Relaxed structures from a DFT study of Cu on Co's site at the basal ⟨a⟩ edge dislocation in Co (P63/mmc)

They can include metastable forms and reference structures, such as a clean host or a free molecule. Learned potentials proposed many of the starting structures, and made any amorphous part.

The defect in the dipole's cell (Co743Cu, net moment 1233.2 μB), relaxed in RPBE with the first 506 atoms held:
744
Lattice="39.1538 0 0 0.0682 24.4975 2.1788 0 0 8.7151" pbc="T T T"
Co 9.427 5.296 0.511
Co 12.111 5.293 0.528
Co 4.012 5.225 0.642
Co 6.728 5.303 0.561
Co 14.832 5.261 0.603
Co 38.115 0.956 0.746
Co 1.569 1.085 0.725
Co 17.309 1.12 0.718
Co 4.181 1.202 0.7
Co 14.694 1.227 0.691
Co 6.795 1.272 0.68
Co 9.428 1.291 0.673
Co 12.07 1.279 0.676
Co 25.227 4.828 0.71
Co 27.77 4.785 0.712
Co 30.311 4.782 0.713
Co 32.853 4.818 0.712
Co 22.678 4.904 0.705
Co 35.397 4.888 0.71
Co 20.113 5.01 0.694
Co 37.952 4.985 0.704
Co 1.378 5.101 0.686
Co 17.511 5.135 0.667
Co 35.516 0.841 0.763
Co 5.88 9.446 0.857
Co 10.704 9.447 0.927
Co 8.297 9.457 0.914
Co 13.114 9.45 0.887
Co 8.098 3.301 1.234
Co 10.758 3.294 1.22
Co 2.815 3.167 1.345
Co 16.056 3.208 1.316
Co 5.452 3.277 1.287
Co 13.414 3.287 1.257
Co 34.178 2.823 1.438
Co 36.756 2.914 1.421
Co 0.197 3.033 1.391
Co 18.688 3.068 1.37
Co 26.546 6.84 1.409
Co 29.05 6.818 1.407
Co 31.555 6.834 1.409
Co 24.046 6.899 1.417
Co 34.058 6.886 1.416
Co 21.556 6.989 1.432
Co 36.555 6.968 1.428
Co 39.034 7.077 1.449
Co 33.972 10.98 1.388
Co 36.426 11.074 1.426
Co 36.335 15.195 1.408
Co 19.091 7.109 1.463
Co 2.326 7.209 1.496
Co 16.668 7.256 1.538
Co 19.27 11.233 1.478
Co 38.873 11.199 1.466
Co 2.159 11.333 1.507
Co 16.831 11.371 1.524
Co 38.774 15.333 1.453
Co 2.073 15.455 1.482
Co 4.541 15.55 1.504
Co 16.923 15.485 1.489
Co 7.018 15.61 1.521
Co 9.498 15.634 1.53
Co 11.977 15.621 1.527
Co 14.454 15.571 1.511
Co 4.726 7.351 1.606
Co 4.603 11.448 1.552
Co 7.053 11.51 1.598
Co 9.497 11.519 1.625
Co 11.937 11.513 1.614
Co 14.385 11.471 1.573
Co 7.105 7.394 1.748
Co 14.284 7.38 1.679
Co 9.499 7.357 1.81
Co 11.901 7.366 1.789
Co 8.084 5.301 2.708
Co 10.768 5.293 2.689
Co 13.466 5.29 2.739
Co 2.685 5.163 2.847
Co 16.184 5.202 2.819
Co 5.364 5.279 2.782
Co 24.104 8.946 2.848
Co 26.58 8.887 2.831
Co 29.059 8.865 2.824
Co 31.539 8.88 2.83
Co 34.017 8.931 2.846
Co 36.408 13.135 2.837
Co 36.248 17.255 2.838
Co 36.815 0.895 2.934
Co 0.264 1.021 2.915
Co 2.875 1.147 2.892
Co 5.487 1.244 2.867
Co 16.001 1.18 2.883
Co 8.109 1.286 2.854
Co 10.75 1.288 2.852
Co 13.384 1.26 2.861
Co 26.499 4.802 2.89
Co 29.041 4.779 2.891
Co 31.582 4.795 2.891
Co 34.124 4.849 2.89
Co 23.953 4.862 2.887
Co 36.673 4.933 2.886
Co 0.084 5.042 2.875
Co 21.398 4.954 2.88
Co 18.818 5.07 2.862
Co 21.639 9.041 2.872
Co 36.488 9.019 2.867
Co 38.945 9.135 2.894
Co 19.189 9.169 2.905
Co 2.234 9.27 2.934
Co 38.848 13.268 2.879
Co 2.138 13.397 2.919
Co 16.854 13.429 2.932
Co 38.682 17.392 2.898
Co 2 17.507 2.923
Co 4.494 17.596 2.936
Co 14.507 17.618 2.94
Co 6.996 17.656 2.944
Co 9.501 17.681 2.947
Co 12.005 17.668 2.946
Co 1.774 21.559 2.94
Co 4.356 21.657 2.92
Co 6.929 21.723 2.91
Co 12.077 21.736 2.91
Co 14.652 21.68 2.919
Co 9.502 21.751 2.907
Co 16.754 9.315 2.956
Co 4.665 9.403 2.997
Co 14.325 9.43 3.032
Co 4.591 13.5 2.958
Co 14.402 13.522 2.971
Co 7.047 13.562 2.987
Co 9.499 13.581 2.998
Co 11.949 13.57 2.994
Co 38.328 21.434 2.974
Co 9.501 9.449 3.107
Co 7.091 9.462 3.068
Co 11.908 9.45 3.091
Co 6.774 3.299 3.437
Co 9.428 3.297 3.399
Co 12.088 3.293 3.412
Co 1.503 3.099 3.549
Co 17.375 3.14 3.523
Co 4.133 3.23 3.496
Co 14.736 3.26 3.465
Co 32.892 2.789 3.622
Co 35.466 2.864 3.609
Co 19.995 3.001 3.57
Co 38.051 2.971 3.586
Co 27.798 6.824 3.586
Co 30.302 6.821 3.586
Co 22.799 6.94 3.602
Co 25.295 6.865 3.591
Co 32.807 6.855 3.591
Co 35.308 6.923 3.6
Co 20.319 7.046 3.622
Co 37.798 7.02 3.615
Co 1.109 7.141 3.646
Co 32.744 10.949 3.552
Co 35.2 11.022 3.585
Co 37.65 11.134 3.625
Co 37.553 15.265 3.612
Co 0.845 15.397 3.647
Co 3.142 19.59 3.646
Co 15.861 19.616 3.647
Co 5.689 19.667 3.643
Co 8.231 19.712 3.642
Co 10.772 19.718 3.642
Co 13.314 19.685 3.644
Co 36.955 23.383 3.635
Co 0.411 23.512 3.613
Co 3.012 23.633 3.595
Co 5.606 23.722 3.579
Co 13.402 23.739 3.573
Co 15.998 23.662 3.589
Co 8.2 23.768 3.565
Co 10.802 23.773 3.561
Co 17.873 7.18 3.671
Co 3.531 7.281 3.721
Co 0.939 11.266 3.665
Co 18.051 11.304 3.68
Co 3.38 11.396 3.708
Co 15.61 11.429 3.727
Co 3.305 15.506 3.672
Co 15.69 15.533 3.68
Co 5.779 15.585 3.692
Co 8.258 15.627 3.706
Co 10.738 15.632 3.709
Co 13.216 15.601 3.699
Co 37.147 19.369 3.677
Co 0.583 19.487 3.654
Co 15.473 7.331 3.782
Co 5.828 11.487 3.755
Co 8.277 11.519 3.794
Co 10.717 11.517 3.803
Co 13.16 11.499 3.775
Co 5.916 7.396 3.861
Co 13.095 7.382 3.925
Co 8.299 7.373 3.97
Co 10.701 7.354 3.988
Co 6.728 5.302 4.919
Co 9.427 5.296 4.868
Co 12.111 5.294 4.886
Co 14.694 1.227 5.049
Co 6.795 1.272 5.037
Co 9.428 1.291 5.031
Co 12.07 1.279 5.034
Co 1.378 5.101 5.043
Co 17.511 5.135 5.024
Co 4.011 5.226 4.999
Co 14.831 5.261 4.96
Co 25.342 8.911 5.017
Co 27.82 8.871 5.004
Co 30.299 8.868 5.004
Co 32.779 8.901 5.016
Co 22.87 8.989 5.038
Co 35.254 8.971 5.035
Co 35.186 13.076 4.993
Co 37.628 13.2 5.037
Co 35.516 0.841 5.121
Co 38.115 0.956 5.104
Co 1.569 1.085 5.083
Co 17.309 1.12 5.075
Co 4.181 1.202 5.058
Co 25.227 4.828 5.067
Co 27.77 4.785 5.07
Co 30.311 4.782 5.07
Co 32.853 4.818 5.07
Co 22.678 4.904 5.063
Co 35.397 4.888 5.068
Co 20.113 5.01 5.052
Co 37.952 4.985 5.061
Co 20.412 9.102 5.065
Co 37.719 9.074 5.058
Co 1.014 9.201 5.09
Co 17.97 9.241 5.106
Co 3.45 9.34 5.14
Co 0.915 13.334 5.078
Co 18.077 13.368 5.088
Co 3.363 13.453 5.117
Co 15.628 13.481 5.131
Co 37.459 17.326 5.054
Co 0.76 17.452 5.092
Co 3.245 17.555 5.109
Co 5.744 17.63 5.119
Co 13.257 17.647 5.123
Co 15.755 17.58 5.113
Co 8.248 17.673 5.125
Co 10.753 17.679 5.126
Co 0.477 21.499 5.134
Co 3.067 21.612 5.108
Co 15.941 21.639 5.106
Co 5.642 21.695 5.093
Co 8.215 21.742 5.087
Co 10.789 21.749 5.087
Co 13.364 21.713 5.092
Co 5.88 9.446 5.214
Co 15.539 9.382 5.171
Co 13.114 9.45 5.245
Co 5.819 13.536 5.153
Co 8.274 13.576 5.174
Co 10.724 13.579 5.176
Co 13.175 13.552 5.164
Co 37.018 21.367 5.176
Co 10.704 9.447 5.285
Co 8.297 9.457 5.272
Co 5.452 3.278 5.645
Co 8.099 3.301 5.591
Co 10.759 3.294 5.577
Co 13.414 3.287 5.615
Co 0.197 3.033 5.748
Co 18.688 3.068 5.727
Co 2.815 3.167 5.703
Co 16.056 3.208 5.674
Co 33.972 10.98 5.746
Co 6.902 23.75 5.75
Co 9.5 23.775 5.739
Co 12.103 23.761 5.744
Co 34.178 2.823 5.795
Co 36.756 2.914 5.778
Co 26.546 6.84 5.767
Co 29.05 6.818 5.765
Co 31.555 6.834 5.767
Co 24.046 6.899 5.774
Co 34.058 6.886 5.774
Co 21.556 6.989 5.789
Co 36.555 6.968 5.786
Co 19.091 7.109 5.82
Co 39.034 7.077 5.806
Co 36.426 11.074 5.784
Co 19.27 11.233 5.835
Co 38.873 11.199 5.823
Co 36.335 15.195 5.766
Co 38.774 15.333 5.81
Co 2.073 15.455 5.839
Co 16.923 15.485 5.847
Co 38.447 19.429 5.842
Co 1.865 19.542 5.828
Co 4.416 19.633 5.823
Co 6.96 19.694 5.821
Co 9.501 19.72 5.82
Co 12.043 19.706 5.822
Co 14.587 19.655 5.824
Co 35.649 23.324 5.827
Co 38.261 23.447 5.803
Co 1.712 23.575 5.783
Co 17.298 23.608 5.777
Co 4.309 23.683 5.766
Co 14.7 23.706 5.76
Co 2.326 7.209 5.854
Co 16.668 7.256 5.895
Co 2.159 11.333 5.865
Co 4.603 11.448 5.91
Co 16.831 11.371 5.882
Co 14.385 11.471 5.93
Co 4.541 15.55 5.861
Co 7.018 15.61 5.879
Co 9.498 15.634 5.888
Co 11.977 15.621 5.884
Co 14.454 15.571 5.869
Co 4.726 7.352 5.964
Co 14.284 7.38 6.036
Co 7.053 11.51 5.956
Co 9.497 11.519 5.982
Co 11.937 11.513 5.972
Co 7.105 7.393 6.106
Co 11.901 7.366 6.147
Co 9.498 7.357 6.167
Co 10.768 5.293 7.047
Co 5.364 5.28 7.14
Co 8.084 5.301 7.065
Co 13.467 5.29 7.097
Co 2.875 1.147 7.249
Co 5.487 1.244 7.225
Co 16.001 1.18 7.24
Co 8.109 1.286 7.211
Co 10.75 1.288 7.21
Co 13.385 1.26 7.218
Co 26.499 4.802 7.247
Co 29.041 4.779 7.249
Co 31.582 4.795 7.249
Co 34.124 4.849 7.248
Co 23.953 4.862 7.244
Co 36.673 4.933 7.244
Co 0.084 5.042 7.233
Co 21.398 4.954 7.237
Co 18.818 5.07 7.22
Co 2.685 5.163 7.205
Co 16.184 5.202 7.176
Co 24.104 8.946 7.205
Co 26.58 8.887 7.188
Co 29.059 8.865 7.181
Co 31.539 8.88 7.188
Co 34.017 8.931 7.204
Co 21.639 9.041 7.229
Co 36.488 9.019 7.225
Co 36.408 13.135 7.194
Co 38.848 13.268 7.237
Co 36.248 17.255 7.195
Co 36.815 0.895 7.292
Co 0.264 1.021 7.273
Co 38.945 9.135 7.252
Co 19.189 9.169 7.262
Co 2.234 9.27 7.291
Co 16.754 9.314 7.314
Co 2.138 13.397 7.276
Co 16.854 13.429 7.289
Co 4.591 13.5 7.315
Co 14.402 13.522 7.328
Co 7.047 13.562 7.345
Co 38.682 17.392 7.256
Co 2 17.507 7.28
Co 4.494 17.596 7.293
Co 14.507 17.618 7.297
Co 6.996 17.656 7.302
Co 9.501 17.681 7.305
Co 12.005 17.668 7.304
Co 38.328 21.434 7.332
Co 1.774 21.558 7.298
Co 4.356 21.658 7.278
Co 6.929 21.723 7.268
Co 12.077 21.736 7.267
Co 14.652 21.68 7.276
Co 9.502 21.751 7.265
Co 4.665 9.403 7.354
Co 14.325 9.43 7.389
Co 7.091 9.461 7.426
Co 11.908 9.45 7.449
Co 9.499 13.581 7.356
Co 11.949 13.57 7.351
Co 9.501 9.449 7.464
Co 6.773 3.299 7.794
Co 9.428 3.296 7.756
Co 12.088 3.293 7.769
Co 14.736 3.26 7.823
Co 19.995 3.001 7.927
Co 38.051 2.971 7.944
Co 1.503 3.099 7.906
Co 17.375 3.14 7.881
Co 4.133 3.23 7.853
Co 27.798 6.824 7.944
Co 30.302 6.821 7.944
Co 25.295 6.865 7.948
Co 32.807 6.855 7.948
Co 32.744 10.949 7.909
Co 35.2 11.022 7.943
Co 5.605 23.722 7.937
Co 13.402 23.739 7.93
Co 15.998 23.662 7.947
Co 8.2 23.768 7.922
Co 10.802 23.773 7.919
Co 32.892 2.789 7.979
Co 35.466 2.864 7.967
Co 22.799 6.94 7.959
Co 35.308 6.923 7.958
Co 20.319 7.046 7.98
Co 37.798 7.02 7.973
Co 1.109 7.141 8.003
Co 17.873 7.18 8.028
Co 37.65 11.134 7.982
Co 0.939 11.266 8.022
Co 18.051 11.304 8.037
Co 37.553 15.265 7.969
Co 0.845 15.397 8.005
Co 3.305 15.506 8.03
Co 15.69 15.532 8.037
Co 5.779 15.585 8.049
Co 37.147 19.368 8.035
Co 0.583 19.487 8.012
Co 3.142 19.59 8.003
Co 15.861 19.616 8.005
Co 5.689 19.667 8
Co 8.231 19.712 7.999
Co 10.772 19.718 8
Co 13.314 19.685 8.001
Co 36.955 23.383 7.993
Co 0.411 23.512 7.971
Co 3.012 23.633 7.953
Co 3.531 7.281 8.078
Co 15.473 7.33 8.139
Co 3.38 11.396 8.066
Co 15.61 11.429 8.085
Co 5.828 11.487 8.112
Co 13.16 11.5 8.132
Co 8.258 15.627 8.063
Co 10.738 15.632 8.067
Co 13.216 15.601 8.056
Co 5.916 7.397 8.218
Co 8.276 11.519 8.152
Co 10.717 11.517 8.16
Co 8.298 7.372 8.327
Co 10.701 7.354 8.346
Co 13.095 7.382 8.282
Co 35.186 13.076 9.35
Co 25.342 8.911 9.374
Co 27.82 8.871 9.362
Co 30.299 8.868 9.361
Co 32.779 8.901 9.373
Co 22.87 8.989 9.395
Co 35.254 8.971 9.392
Co 20.412 9.102 9.423
Co 37.719 9.074 9.416
Co 1.014 9.201 9.448
Co 37.628 13.2 9.395
Co 0.915 13.334 9.435
Co 18.077 13.368 9.446
Co 37.459 17.326 9.411
Co 0.76 17.452 9.449
Co 5.642 21.695 9.45
Co 8.215 21.742 9.444
Co 10.789 21.749 9.444
Co 13.364 21.713 9.449
Co 17.97 9.241 9.464
Co 3.45 9.34 9.498
Co 15.539 9.382 9.529
Co 3.363 13.453 9.475
Co 5.819 13.536 9.511
Co 15.628 13.481 9.489
Co 8.274 13.576 9.531
Co 10.724 13.579 9.534
Co 13.175 13.551 9.521
Co 3.245 17.555 9.466
Co 5.744 17.63 9.477
Co 13.257 17.647 9.48
Co 15.755 17.58 9.471
Co 8.248 17.673 9.482
Co 10.753 17.679 9.484
Co 37.018 21.367 9.533
Co 0.477 21.499 9.492
Co 3.066 21.612 9.465
Co 15.941 21.639 9.463
Co 1.712 23.575 10.14
Co 17.298 23.608 10.134
Co 4.309 23.683 10.124
Co 6.902 23.75 10.108
Co 14.7 23.706 10.117
Co 9.5 23.776 10.097
Co 12.103 23.761 10.102
Co 38.447 19.429 10.2
Co 1.865 19.542 10.185
Co 4.416 19.632 10.18
Co 6.96 19.694 10.178
Co 9.501 19.72 10.178
Co 12.043 19.706 10.179
Co 14.587 19.655 10.181
Co 35.649 23.324 10.184
Co 38.261 23.447 10.16
Co 19.923 0.988 0.741
Co 27.725 0.732 0.791
Co 30.327 0.727 0.792
Co 25.125 0.775 0.776
Co 32.924 0.763 0.779
Co 22.529 0.863 0.76
Co 24.247 15.093 1.346
Co 29.032 2.748 1.447
Co 23.88 2.838 1.432
Co 26.456 2.772 1.443
Co 31.605 2.766 1.446
Co 21.295 2.939 1.408
Co 26.615 10.935 1.364
Co 29.066 10.918 1.356
Co 31.516 10.929 1.363
Co 24.162 10.995 1.392
Co 21.712 11.099 1.434
Co 21.816 15.223 1.414
Co 19.378 15.364 1.459
Co 29.08 17.15 2.548
Co 26.685 17.077 2.588
Co 31.477 17.113 2.583
Co 26.63 12.987 2.749
Co 29.072 12.977 2.729
Co 31.513 12.982 2.747
Co 24.311 17.144 2.721
Co 33.857 17.121 2.711
Co 24.177 13.043 2.793
Co 33.963 13.03 2.791
Co 21.736 13.162 2.842
Co 21.911 17.282 2.844
Co 23.829 0.816 2.947
Co 21.227 0.923 2.93
Co 18.617 1.055 2.909
Co 19.298 13.301 2.887
Co 19.476 17.422 2.902
Co 17.001 17.534 2.927
Co 17.232 21.588 2.937
Co 26.424 0.749 2.965
Co 29.025 0.725 2.973
Co 31.627 0.74 2.966
Co 34.22 0.796 2.95
Co 22.45 21.328 3.016
Co 35.703 21.3 3.023
Co 19.83 21.466 2.968
Co 25.088 21.243 3.071
Co 27.765 21.222 3.117
Co 30.421 21.201 3.127
Co 33.065 21.208 3.081
Co 27.874 15.042 3.437
Co 30.278 15.046 3.434
Co 27.841 10.923 3.538
Co 30.291 10.919 3.537
Co 25.458 15.04 3.486
Co 32.692 15.041 3.482
Co 25.169 2.801 3.618
Co 27.744 2.755 3.625
Co 30.319 2.752 3.626
Co 22.59 2.884 3.6
Co 22.935 11.042 3.591
Co 25.388 10.96 3.555
Co 20.49 11.164 3.634
Co 35.12 15.127 3.555
Co 23.033 15.153 3.561
Co 20.599 15.295 3.618
Co 21.21 23.413 3.629
Co 18.6 23.546 3.607
Co 18.153 15.428 3.654
Co 34.493 19.245 3.731
Co 23.634 19.268 3.716
Co 21.004 19.397 3.675
Co 18.418 19.517 3.654
Co 26.449 23.236 3.671
Co 29.09 23.206 3.682
Co 31.727 23.22 3.678
Co 23.826 23.289 3.656
Co 34.343 23.275 3.66
Cu 26.388 19.196 3.809
Co 29.102 19.209 3.845
Co 31.771 19.194 3.811
Co 27.882 17.128 4.741
Co 30.284 17.134 4.734
Co 25.488 17.082 4.829
Co 32.669 17.1 4.817
Co 27.851 12.98 4.915
Co 30.291 12.978 4.913
Co 32.737 12.998 4.946
Co 25.405 13.007 4.951
Co 22.956 13.096 4.997
Co 20.517 13.231 5.044
Co 23.112 17.209 4.97
Co 35.048 17.182 4.961
Co 27.724 0.73 5.149
Co 25.126 0.774 5.135
Co 32.924 0.762 5.137
Co 22.528 0.864 5.117
Co 19.923 0.988 5.098
Co 20.698 17.356 5.058
Co 18.241 17.481 5.095
Co 18.528 21.53 5.129
Co 30.327 0.727 5.15
Co 34.385 21.243 5.231
Co 23.775 21.261 5.228
Co 21.14 21.398 5.17
Co 26.423 21.22 5.292
Co 29.091 21.205 5.314
Co 31.743 21.199 5.287
Co 26.668 15.042 5.639
Co 29.076 15.049 5.606
Co 31.483 15.038 5.632
Co 26.615 10.936 5.723
Co 29.066 10.917 5.714
Co 31.517 10.929 5.721
Co 24.244 15.088 5.701
Co 33.905 15.071 5.697
Co 29.031 2.748 5.805
Co 23.881 2.838 5.789
Co 26.456 2.772 5.801
Co 31.605 2.766 5.803
Co 21.295 2.939 5.766
Co 24.161 10.995 5.751
Co 21.711 11.099 5.791
Co 21.816 15.223 5.771
Co 19.377 15.364 5.816
Co 19.706 19.46 5.84
Co 17.137 19.57 5.829
Co 25.138 23.248 5.847
Co 33.037 23.24 5.849
Co 22.522 23.349 5.82
Co 19.904 23.479 5.795
Co 22.316 19.332 5.872
Co 35.832 19.305 5.877
Co 27.764 23.209 5.858
Co 30.41 23.213 5.86
Co 25.017 19.208 5.964
Co 27.758 19.206 6.03
Co 30.43 19.2 6.016
Co 33.132 19.204 5.953
Co 26.683 17.127 6.946
Co 29.084 17.136 6.907
Co 31.48 17.115 6.942
Co 26.628 12.988 7.109
Co 29.071 12.979 7.088
Co 31.512 12.982 7.105
Co 33.963 13.03 7.148
Co 24.302 17.126 7.08
Co 33.858 17.119 7.069
Co 24.18 13.046 7.153
Co 21.736 13.16 7.199
Co 19.298 13.3 7.245
Co 21.911 17.284 7.202
Co 26.424 0.748 7.323
Co 29.026 0.723 7.331
Co 31.627 0.739 7.323
Co 23.827 0.813 7.305
Co 34.22 0.796 7.307
Co 21.227 0.923 7.287
Co 18.616 1.056 7.266
Co 19.475 17.422 7.259
Co 17.001 17.534 7.284
Co 19.831 21.466 7.326
Co 17.233 21.588 7.294
Co 25.096 21.224 7.44
Co 33.065 21.207 7.439
Co 22.456 21.325 7.373
Co 35.703 21.3 7.381
Co 27.753 21.206 7.488
Co 30.414 21.199 7.484
Co 27.872 15.047 7.793
Co 30.279 15.045 7.793
Co 32.692 15.042 7.839
Co 25.459 15.057 7.846
Co 27.841 10.922 7.895
Co 30.29 10.92 7.894
Co 22.935 11.043 7.949
Co 25.388 10.96 7.913
Co 23.03 15.148 7.92
Co 35.12 15.126 7.913
Co 25.169 2.8 7.974
Co 27.744 2.755 7.982
Co 30.319 2.751 7.983
Co 22.59 2.884 7.958
Co 20.49 11.164 7.992
Co 20.599 15.295 7.975
Co 18.153 15.428 8.012
Co 21.007 19.397 8.03
Co 18.419 19.517 8.012
Co 26.447 23.228 8.037
Co 29.088 23.209 8.038
Co 31.726 23.218 8.034
Co 23.827 23.296 8.012
Co 34.343 23.275 8.018
Co 21.212 23.412 7.985
Co 18.6 23.546 7.964
Co 34.493 19.244 8.089
Co 23.657 19.261 8.082
Co 26.383 19.208 8.165
Co 29.077 19.201 8.202
Co 31.768 19.196 8.169
Co 27.879 17.134 9.088
Co 30.281 17.136 9.091
Co 25.496 17.122 9.184
Co 32.669 17.1 9.174
Co 25.403 13.009 9.308
Co 27.852 12.979 9.272
Co 30.291 12.979 9.271
Co 32.737 12.998 9.304
Co 23.111 17.204 9.328
Co 35.048 17.182 9.319
Co 22.956 13.098 9.355
Co 20.517 13.23 9.401
Co 20.698 17.356 9.415
Co 18.241 17.481 9.453
Co 21.136 21.399 9.526
Co 18.528 21.53 9.487
Co 26.424 21.201 9.648
Co 31.745 21.199 9.644
Co 34.386 21.243 9.588
Co 23.765 21.268 9.577
Co 29.092 21.204 9.665
Co 26.668 15.043 9.99
Co 31.484 15.037 9.989
Co 29.076 15.053 9.966
Co 33.905 15.072 10.054
Co 22.307 19.331 10.226
Co 35.832 19.305 10.235
Co 19.705 19.46 10.198
Co 17.137 19.57 10.186
Co 25.132 23.248 10.203
Co 27.768 23.209 10.216
Co 30.411 23.21 10.216
Co 33.037 23.24 10.207
Co 22.517 23.351 10.178
Co 19.904 23.48 10.153
Co 24.976 19.229 10.284
Co 33.133 19.205 10.309
Co 27.752 19.202 10.359
Co 30.428 19.199 10.371
